Relaxed structures from a DFT study of interstitial H in a stack of amorphous Al2O3 between W(110) electrodes

They can include metastable forms and reference structures, such as a clean host or a free molecule. Learned potentials proposed many of the starting structures, and made any amorphous part.

A periodic cell (Al66O99W80), relaxed in HSE06:
245
Lattice="10.3903 0 0 -0.9665 10.9352 0 0.3801 0.9624 27.1778" pbc="T T T"
W 9.977 0.807 0.041
W 4.659 2.244 0.005
W 9.685 3.621 0.006
W 7.031 4.432 0.023
W 4.118 7.747 0.002
W 2.102 0.2 0.089
W 1.887 2.982 0.085
W 6.852 7.113 0.115
W 1.352 8.506 0.117
W 9.194 9.021 0.105
W 6.468 9.869 0.12
W 4.366 5.02 0.18
W 0.729 1.965 2.224
W 8.468 2.643 2.183
W 0.453 4.735 2.193
W 8.224 5.369 2.186
W 2.899 6.778 2.244
W 0.24 7.419 2.234
W 2.661 9.481 2.241
W 7.73 10.85 2.238
W 6.03 0.61 2.27
W 3.402 1.263 2.268
W 5.812 3.33 2.26
W 3.124 3.99 2.254
W 5.567 6.085 2.286
W 7.987 8.1 2.268
W 5.293 8.811 2.278
W -0.013 10.172 2.297
W 2.172 0.254 4.488
W 9.897 0.947 4.498
W 7.251 1.607 4.467
W 4.589 2.305 4.476
W 1.92 2.993 4.471
W 9.657 3.673 4.457
W 7.016 4.346 4.455
W 4.33 5.056 4.475
W 1.681 5.73 4.458
W 9.41 6.416 4.489
W 6.757 7.092 4.487
W 4.095 7.789 4.486
W 1.438 8.459 4.496
W 9.174 9.149 4.508
W 6.519 9.82 4.507
W 3.857 10.509 4.507
W 6.065 0.597 6.748
W 3.381 1.289 6.725
W 0.748 1.947 6.737
W 8.466 2.653 6.716
W 5.798 3.33 6.658
W 3.148 3.999 6.675
W 0.475 4.704 6.687
W 8.194 5.418 6.674
W 5.547 6.05 6.685
W 2.872 6.758 6.73
W 0.215 7.449 6.746
W 5.324 8.795 6.749
W 2.646 9.489 6.735
W 7.744 10.845 6.75
W 7.971 8.136 6.751
W 0.011 10.157 6.767
W 9.613 3.74 8.79
W 1.733 5.642 8.82
W 9.894 0.875 8.928
W 7.203 1.697 8.9
W 4.559 2.205 8.918
W 1.926 3.021 8.923
W 6.993 4.294 8.895
W 4.304 4.992 8.869
W 9.468 6.443 8.93
W 6.798 7.084 8.948
W 4.075 7.658 8.943
W 3.847 10.46 8.92
W 9.155 9.183 9.016
W 6.542 9.762 9.017
W 1.297 11.082 9.01
W 1.526 8.468 9.052
O 0.215 2.502 10.104
O 8.269 0.541 10.336
O 2.928 1.83 10.305
O 0.806 6.831 10.262
O 5.053 9.967 10.443
Al 5.681 3.47 11.107
Al 5.297 6.417 11.122
Al 8.112 4.94 11.17
Al 7.821 7.701 11.269
O 8.59 9.285 11.268
Al 6.112 0.464 11.589
Al 2.17 7.05 11.565
Al 1.995 10.071 11.621
Al 0.14 2.753 11.835
O 6.37 5.005 12.107
O 3.73 6.101 12.111
O 8.778 6.439 12.12
Al 8.05 10.752 12.112
Al 3.054 1.871 12.184
O 6.332 2.16 12.182
O 9.431 4.064 12.163
O 1.77 3.185 12.311
O 4.216 3.345 12.336
O 3.477 11.138 12.364
O 1.014 11.358 12.425
O 9.927 1.278 12.481
O 1.35 5.833 12.643
O 6.235 7.483 12.554
O 1.637 8.551 12.602
O 6.359 10.464 12.626
Al 2.785 4.632 12.815
Al 10.057 5.535 12.946
Al 5.942 8.999 13.482
Al 0.762 0.533 13.733
Al 5.359 2.626 13.681
Al 6.15 5.84 13.673
O 8.851 10.271 13.858
O 4.304 9.299 14.101
O 3.687 1.729 14.239
Al 0.921 8.537 14.271
Al 3.752 11.066 14.392
O 6.119 1.23 14.58
O 0.861 2.178 14.591
O 5.637 4.179 14.578
O 2.919 4.347 14.583
O 9.963 5.093 14.656
O 4.895 6.632 14.754
O 0.894 10.238 14.822
O 8.191 3.089 14.917
O 7.456 5.996 14.907
O 9.737 7.841 14.916
O 6.929 8.613 14.898
Al 9.923 3.333 15.048
Al 3.85 7.995 15.239
Al 8.568 9.215 15.221
O 2.126 7.734 15.278
Al 2.575 2.66 15.365
Al 7.462 1.57 15.753
Al 7.058 4.277 15.814
Al 4.15 4.961 15.833
Al 9.141 6.302 15.786
Al 6.297 7.245 15.991
O 3.371 10.578 16.174
O 9.215 1.28 16.392
Al 1.6 10.495 16.469
O 4.91 8.353 16.645
O 2.017 1.242 16.675
O 0.327 3.437 16.69
O 3.553 3.423 16.732
O 6.182 10.982 16.739
O 6.595 2.799 16.759
O 5.841 5.465 16.771
O 3.252 6.151 16.911
O 8.753 9.668 16.92
Al 1.706 7.211 17.042
Al 0.374 1.712 17.128
O 8.352 4.944 17.051
O 0.158 6.221 17.132
O 7.691 7.305 17.167
Al 4.8 10.04 17.21
O 1.289 9.006 17.347
Al 9.949 4.617 17.72
Al 7.74 11.065 17.747
Al 6.933 5.813 18.197
Al 8.478 8.519 18.317
Al 6.438 2.577 18.443
Al 3.393 3.111 18.446
Al 3.763 6.361 18.65
O 10.36 0.881 18.652
O 2.339 7.391 18.814
O 7.785 1.507 18.892
O 4.769 2.033 18.897
O 5.477 6.752 19.027
O 7.379 9.766 18.999
O 4.671 10.264 18.976
O 6.65 4.238 19.144
O 9.798 3.756 19.215
Al 1.416 8.902 19.203
O 1.829 10.747 19.17
O 1.922 2.587 19.297
O 3.521 4.695 19.27
O -0.346 8.331 19.318
O 7.954 6.989 19.62
Al 1.409 0.901 19.72
Al 3.561 11.386 19.781
Al 8.893 2.176 20.151
Al 6.282 10.478 20.247
Al 0.75 3.767 20.448
Al 9.569 7.069 20.459
Al 6.322 7.3 20.459
Al 6.508 4.158 20.904
O 0.103 5.568 20.917
Al 3.569 4.734 21.066
O 1.835 8.817 21.066
O 5.09 11.676 21.085
O 10.374 2.351 21.156
O 6.09 8.873 21.23
O 7.655 11.508 21.195
O 3.647 0.78 21.326
O 7.675 2.951 21.282
O 3.694 6.44 21.251
O 0.12 10.995 21.262
O 4.889 3.585 21.416
O 6.592 5.843 21.486
O 2.137 3.888 21.622
Al 1.64 10.381 21.915
Al 2.733 7.621 22.073
Al 4.743 1.907 22.166
O 9.471 7.517 22.17
Al 10.28 0.93 22.343
Al 7.401 1.369 22.367
Al -0.06 5.923 22.7
O 3.857 8.811 22.832
Al 7.166 6.084 23.132
Al 5.736 9.062 23.075
O 8.651 5.155 23.23
O 1.546 6.726 23.166
O 6.07 2.106 23.336
Al 2.07 3.253 23.312
O 6.382 10.696 23.42
O 1.163 1.695 23.492
O 8.913 1.911 23.486
O 7.183 7.858 23.468
Al 8.894 8.532 23.542
O 9.015 10.317 23.48
O 3.585 2.088 23.639
O 1.848 10.276 23.674
O 0.506 4.394 23.77
Al 9.206 3.656 24.098
O 3.054 4.583 24.068
O 5.757 5.721 24.088
Al 3.415 9.532 24.457
Al 7.741 11.09 24.515
Al 1.353 11.77 24.594
Al 1.789 5.7 24.677
Al 5.071 1.981 24.827
O 5.109 8.685 24.83
O 9.654 7.636 24.868
Al 4.537 4.73 25.078
O 4.005 11.124 25.076
Al 5.769 7.101 25.295
O 8.498 4.051 25.738
O 8.627 1.316 25.941
O 2.802 8.537 25.863
O 7.865 9.754 25.861
W 9.864 7.339 26.69
W 2.077 6.646 27.11
W 7.608 2.644 27.153
W 4.239 11.418 27.154

A periodic cell (Al66HO99W80), relaxed in HSE06:
246
Lattice="10.3903 0 0 -0.9665 10.9352 0 0.3801 0.9624 27.1778" pbc="T T T"
W 9.999 0.829 0.05
W 4.672 2.262 0.007
W 9.713 3.648 0.01
W 7.052 4.454 0.033
W 2.118 0.22 0.08
W 1.913 3 0.078
W 6.878 7.137 0.136
W 1.371 8.525 0.119
W 9.216 9.046 0.12
W 6.482 9.895 0.135
W 4.393 5.049 0.174
W 0.747 1.988 2.224
W 8.485 2.669 2.186
W 3.14 4.02 2.25
W 0.47 4.757 2.192
W 8.241 5.391 2.197
W 2.909 6.795 2.248
W 0.256 7.441 2.239
W 2.677 9.503 2.235
W 7.745 10.874 2.245
W 6.044 0.639 2.268
W 3.418 1.286 2.26
W 5.829 3.357 2.261
W 5.577 6.112 2.288
W 8.003 8.122 2.279
W 5.301 8.834 2.274
W 0.004 10.197 2.297
W 2.184 0.282 4.484
W 9.91 0.978 4.494
W 7.263 1.637 4.465
W 4.598 2.335 4.469
W 1.933 3.025 4.467
W 9.674 3.702 4.459
W 7.024 4.377 4.462
W 4.346 5.082 4.476
W 1.698 5.761 4.467
W 9.423 6.441 4.493
W 6.767 7.119 4.491
W 4.107 7.816 4.487
W 1.447 8.487 4.492
W 9.186 9.175 4.509
W 6.534 9.846 4.5
W 3.866 10.536 4.498
W 6.075 0.634 6.724
W 3.388 1.338 6.711
W 0.756 1.979 6.734
W 8.471 2.68 6.716
W 5.804 3.359 6.661
W 3.159 4.029 6.682
W 0.483 4.734 6.692
W 8.206 5.443 6.676
W 5.543 6.082 6.704
W 2.879 6.781 6.726
W 7.985 8.158 6.749
W 5.325 8.809 6.74
W 2.659 9.514 6.73
W 7.755 10.865 6.743
W 0.231 7.479 6.753
W 0.024 10.188 6.756
W 9.616 3.765 8.786
W 1.769 5.694 8.823
W 3.849 10.521 8.843
W 9.904 0.889 8.91
W 7.185 1.695 8.897
W 4.547 2.223 8.924
W 1.928 3.055 8.922
W 6.991 4.309 8.911
W 4.312 5.045 8.862
W 9.469 6.453 8.935
W 6.836 7.064 8.946
W 4.162 7.822 9.043
W 1.538 8.513 9.034
W 6.567 9.768 8.961
W 1.273 11.112 8.998
W 9.161 9.2 9.05
O 0.207 2.529 10.088
O 8.247 0.501 10.277
O 2.907 1.841 10.305
O 0.835 6.879 10.257
O 4.91 9.621 10.278
Al 5.634 3.513 11.138
Al 8.077 4.938 11.199
Al 5.292 6.425 11.154
O 8.611 9.289 11.228
Al 7.829 7.701 11.273
Al 6.005 0.447 11.442
Al 2.131 7.068 11.616
Al 1.871 10.064 11.611
Al 0.103 2.756 11.829
Al 7.967 10.757 12.037
O 6.225 2.127 12.148
O 6.323 5.022 12.133
O 3.695 6.122 12.103
O 8.789 6.434 12.091
Al 2.993 1.875 12.215
O 9.386 4.053 12.166
O 3.391 11.115 12.242
O 1.726 3.195 12.292
O 4.164 3.386 12.312
O 9.862 1.268 12.393
O 6.26 10.433 12.425
O 6.278 7.475 12.514
O 0.943 11.342 12.468
O 1.307 5.828 12.641
O 1.555 8.554 12.61
Al 2.747 4.636 12.814
Al 10.021 5.515 12.968
Al 5.998 8.997 13.422
Al 0.592 0.498 13.707
Al 5.297 2.622 13.684
Al 6.048 5.862 13.724
O 4.354 9.258 13.832
O 8.595 10.296 13.78
O 3.624 1.74 14.129
Al 3.715 10.992 14.152
Al 0.808 8.466 14.278
O 0.755 2.157 14.544
O 6.031 1.186 14.569
O 5.549 4.186 14.575
O 2.845 4.341 14.572
O 9.886 5.054 14.658
O 4.807 6.724 14.79
O 0.428 10.127 14.846
O 8.087 3.061 14.916
O 7.377 5.977 14.915
O 9.614 7.781 14.87
O 6.878 8.633 14.911
Al 9.82 3.295 15.05
O 2.045 7.66 15.237
Al 3.708 8.338 15.209
Al 8.544 9.246 15.205
Al 2.516 2.636 15.326
O 2.98 10.154 15.512
Al 7.358 1.54 15.778
Al 6.967 4.277 15.823
Al 4.055 5 15.831
Al 9.044 6.273 15.773
Al 6.154 7.309 16.007
Al 1.446 10.404 16.33
O 9.136 1.24 16.377
O 1.959 1.183 16.584
O 0.244 3.395 16.68
O 3.487 3.394 16.699
O 4.788 8.451 16.678
O 6.517 2.795 16.77
O 5.745 5.459 16.784
O 8.665 9.654 16.936
O 6.072 11.006 16.853
O 8.282 4.941 17.046
O 3.15 6.092 16.958
Al 1.652 7.175 17.016
Al 0.322 1.665 17.089
O 0.083 6.206 17.111
O 7.552 7.313 17.199
O 1.218 8.968 17.322
Al 4.784 10.033 17.508
H 3.385 10.897 17.609
Al 9.89 4.603 17.704
Al 7.677 11.072 17.793
Al 6.852 5.824 18.194
Al 8.391 8.512 18.335
Al 3.371 3.125 18.423
Al 6.401 2.583 18.463
O 10.288 0.906 18.647
Al 3.699 6.357 18.657
O 2.27 7.38 18.821
O 7.759 1.546 18.936
O 4.736 2.048 18.915
O 5.413 6.771 19.054
O 7.349 9.785 19.065
O 9.792 3.782 19.226
O 6.628 4.246 19.16
Al 1.316 8.871 19.184
O 1.611 10.708 19.204
O 1.904 2.587 19.262
O 3.51 4.686 19.279
O 9.971 8.31 19.329
O 4.752 10.193 19.305
Al 3.337 11.295 19.471
O 7.899 6.981 19.636
Al 1.281 0.952 19.788
Al 8.913 2.186 20.157
Al 0.78 3.782 20.413
Al 6.268 10.484 20.384
Al 9.513 7.049 20.469
Al 6.277 7.293 20.49
Al 6.553 4.153 20.922
O 0.095 5.573 20.93
O 10.471 2.295 21.082
Al 3.619 4.706 21.064
O 1.84 8.778 21.062
O 2.794 11.64 21.203
O 6.224 0.8 21.308
O 7.785 3.019 21.33
O 3.726 6.414 21.282
O 6.167 8.842 21.343
O 0.146 10.977 21.323
O 7.739 11.53 21.26
O 4.939 3.558 21.412
O 6.604 5.841 21.516
O 2.158 3.894 21.608
Al 1.71 10.373 21.849
Al 4.884 1.813 22.08
Al 2.753 7.609 22.07
O 9.426 7.499 22.195
Al 10.311 0.914 22.358
Al 7.486 1.427 22.445
Al -0.045 5.925 22.7
O 3.892 8.776 22.866
Al 7.194 6.076 23.145
Al 5.76 9.086 23.131
O 1.556 6.724 23.176
Al 2.132 3.232 23.276
O 8.681 5.164 23.272
O 6.136 2.192 23.387
O 1.195 1.709 23.498
O 8.983 1.932 23.53
O 9.056 10.309 23.532
O 6.433 10.703 23.511
O 3.634 2.042 23.582
O 7.182 7.834 23.615
Al 8.909 8.53 23.573
O 1.895 10.278 23.633
O 0.54 4.403 23.785
Al 9.248 3.672 24.123
O 3.088 4.56 24.07
O 5.788 5.719 24.115
Al 3.412 9.533 24.451
Al 1.414 11.77 24.541
Al 7.799 11.096 24.556
Al 1.805 5.669 24.657
Al 5.09 1.999 24.795
O 9.689 7.655 24.904
O 5.108 8.715 24.898
Al 4.569 4.739 25.072
O 4.01 11.136 25.084
Al 5.862 7.14 25.266
O 8.522 4.067 25.766
O 2.794 8.534 25.861
O 7.894 9.767 25.906
O 8.654 1.337 25.966
W 9.882 7.362 26.717
W 2.111 6.667 27.099
W 4.252 11.436 27.137
W 7.621 2.666 27.162
W 4.517 8.722 27.156

A periodic cell (Al66HO99W80), relaxed in HSE06:
246
Lattice="10.3903 0 0 -0.9665 10.9352 0 0.3801 0.9624 27.1778" pbc="T T T"
W 9.974 0.803 0.034
W 4.655 2.237 0.001
W 9.678 3.61 0.007
W 7.027 4.426 0.021
W 4.113 7.745 0.015
W 2.103 0.195 0.084
W 1.879 2.972 0.088
W 6.846 7.104 0.108
W 1.35 8.5 0.113
W 9.194 9.014 0.099
W 6.467 9.862 0.114
W 4.357 5.011 0.181
W 0.727 1.96 2.223
W 8.466 2.637 2.181
W 0.451 4.729 2.192
W 8.221 5.364 2.182
W 2.898 6.773 2.243
W 0.239 7.414 2.231
W 2.659 9.477 2.241
W 7.729 10.844 2.233
W 6.028 0.603 2.266
W 3.399 1.257 2.267
W 5.81 3.323 2.257
W 3.122 3.984 2.256
W 5.565 6.077 2.285
W 7.987 8.093 2.262
W 5.294 8.805 2.277
W -0.015 10.166 2.294
W 2.171 0.248 4.485
W 9.896 0.94 4.495
W 7.249 1.601 4.463
W 4.589 2.298 4.474
W 1.919 2.987 4.47
W 9.656 3.667 4.454
W 7.015 4.34 4.453
W 4.329 5.05 4.474
W 1.679 5.724 4.457
W 9.41 6.41 4.485
W 6.757 7.086 4.484
W 4.094 7.782 4.485
W 1.437 8.454 4.494
W 9.174 9.142 4.502
W 6.518 9.814 4.502
W 3.856 10.502 4.505
W 6.065 0.591 6.744
W 3.381 1.282 6.722
W 0.747 1.94 6.733
W 8.465 2.647 6.711
W 5.797 3.323 6.657
W 3.148 3.991 6.672
W 0.474 4.7 6.683
W 8.194 5.413 6.67
W 5.548 6.044 6.683
W 2.873 6.751 6.73
W 0.217 7.443 6.742
W 7.971 8.131 6.747
W 5.325 8.789 6.745
W 2.647 9.482 6.735
W 7.742 10.841 6.744
W 0.01 10.151 6.765
W 9.613 3.737 8.785
W 1.736 5.632 8.823
W 9.893 0.873 8.921
W 7.202 1.686 8.896
W 4.561 2.193 8.92
W 1.925 3.017 8.915
W 6.995 4.288 8.893
W 4.305 4.986 8.872
W 9.478 6.439 8.93
W 6.808 7.082 8.945
W 4.073 7.65 8.949
W 3.846 10.456 8.917
W 9.154 9.18 8.996
W 6.536 9.755 9.012
W 1.301 11.07 9.009
W 1.522 8.452 9.056
O 0.216 2.5 10.103
O 2.919 1.839 10.306
O 0.805 6.814 10.274
O 8.273 0.546 10.357
O 5.048 9.942 10.449
Al 5.683 3.482 11.084
Al 5.285 6.403 11.099
Al 8.104 4.95 11.155
Al 7.849 7.709 11.236
O 8.597 9.292 11.308
Al 6.105 0.484 11.541
Al 2.18 7.053 11.556
Al 1.98 10.071 11.594
Al 0.132 2.766 11.824
O 6.362 5.006 12.121
O 3.733 6.104 12.147
O 8.765 6.444 12.135
Al 8.032 10.782 12.07
Al 3.042 1.881 12.156
O 6.33 2.176 12.183
O 9.417 4.064 12.187
O 1.757 3.189 12.335
O 4.202 3.354 12.342
O 3.483 11.158 12.373
O 1.017 11.363 12.434
O 9.921 1.296 12.493
O 6.215 7.488 12.569
O 1.645 8.56 12.609
O 6.35 10.503 12.629
O 1.348 5.844 12.663
Al 2.777 4.639 12.822
Al 10.051 5.544 12.937
Al 5.954 9.021 13.456
Al 5.351 2.644 13.645
Al 6.137 5.895 13.639
Al 0.752 0.541 13.723
O 8.837 10.301 13.881
O 4.317 9.312 14.091
O 3.699 1.738 14.25
Al 0.93 8.546 14.266
Al 3.75 11.074 14.348
O 6.113 1.264 14.6
O 0.854 2.179 14.616
O 5.635 4.173 14.599
O 2.905 4.349 14.612
O 9.936 5.097 14.661
O 4.877 6.623 14.775
O 0.894 10.244 14.829
O 7.447 6.014 14.901
O 9.741 7.852 14.916
O 6.924 8.626 14.896
O 8.163 3.095 15.027
Al 9.924 3.345 15.053
Al 3.85 8.02 15.218
Al 8.569 9.225 15.213
O 2.131 7.737 15.288
Al 2.589 2.654 15.352
Al 7.501 1.508 15.703
Al 7.061 4.365 15.777
Al 4.146 5.007 15.819
Al 9.148 6.33 15.782
Al 6.294 7.268 15.989
O 3.382 10.593 16.158
O 9.224 1.266 16.372
Al 1.612 10.504 16.463
H 5.428 2.727 16.566
O 4.905 8.358 16.637
O 2.047 1.267 16.674
O 0.321 3.445 16.699
O 3.694 3.373 16.719
O 6.184 10.995 16.74
O 6.389 2.774 16.788
O 5.847 5.467 16.773
O 3.234 6.122 16.946
O 8.749 9.664 16.92
Al 1.705 7.216 17.049
Al 0.39 1.714 17.108
O 8.318 4.912 17.072
O 0.137 6.227 17.13
O 7.701 7.3 17.157
Al 4.795 10.042 17.2
O 1.294 9.02 17.348
Al 9.934 4.622 17.727
Al 7.762 11.063 17.746
Al 6.928 5.829 18.208
Al 8.48 8.518 18.318
Al 3.393 3.109 18.453
O 10.374 0.874 18.626
Al 6.442 2.58 18.583
Al 3.745 6.364 18.696
O 7.843 1.576 18.817
O 2.319 7.395 18.817
O 4.772 2.03 18.912
O 5.475 6.756 19.026
O 7.376 9.772 18.992
O 4.665 10.254 18.957
O 9.797 3.768 19.223
O 6.636 4.255 19.165
Al 1.412 8.917 19.207
O 1.834 10.761 19.171
O 1.917 2.592 19.277
O 3.522 4.682 19.275
O -0.351 8.333 19.315
O 7.952 6.985 19.613
Al 1.407 0.911 19.724
Al 3.572 11.367 19.801
Al 8.911 2.176 20.145
Al 6.288 10.438 20.27
Al 0.745 3.784 20.46
Al 9.574 7.071 20.463
Al 6.32 7.291 20.466
Al 6.51 4.178 20.94
O 0.108 5.571 20.919
O 5.104 11.664 21.033
O 10.388 2.341 21.138
Al 3.561 4.738 21.078
O 1.835 8.829 21.057
O 7.661 2.938 21.243
O 3.68 6.455 21.191
O 6.085 8.861 21.225
O 7.65 11.508 21.159
O 3.657 0.78 21.336
O 0.123 10.998 21.26
O 4.888 3.596 21.42
O 6.597 5.854 21.502
O 2.137 3.88 21.619
Al 1.639 10.386 21.926
Al 2.735 7.631 22.062
Al 4.712 1.931 22.19
O 9.488 7.525 22.165
Al 10.291 0.936 22.357
Al 7.4 1.359 22.356
Al -0.053 5.932 22.712
O 3.855 8.817 22.816
O 1.561 6.731 23.15
Al 5.741 9.052 23.085
O 8.654 5.152 23.217
Al 7.178 6.099 23.158
O 6.067 2.096 23.317
Al 2.066 3.264 23.329
O 7.203 7.873 23.438
O 6.39 10.694 23.394
O 1.168 1.697 23.489
O 8.914 1.916 23.457
Al 8.907 8.537 23.546
O 9.019 10.323 23.47
O 3.58 2.102 23.644
O 1.846 10.278 23.677
O 0.511 4.397 23.758
O 3.068 4.605 24.037
Al 9.214 3.659 24.105
O 5.755 5.727 24.081
Al 3.421 9.532 24.457
Al 7.737 11.078 24.516
Al 1.344 11.766 24.614
Al 1.816 5.724 24.682
Al 5.078 1.976 24.837
O 5.115 8.672 24.805
O 9.66 7.614 24.851
Al 4.537 4.725 25.081
O 4.018 11.12 25.058
Al 5.74 7.088 25.315
O 8.489 4.052 25.727
O 7.862 9.744 25.844
O 8.62 1.311 25.923
O 2.812 8.541 25.859
W 9.866 7.331 26.686
W 7.608 2.637 27.149
W 2.068 6.64 27.11
W 4.24 11.413 27.157
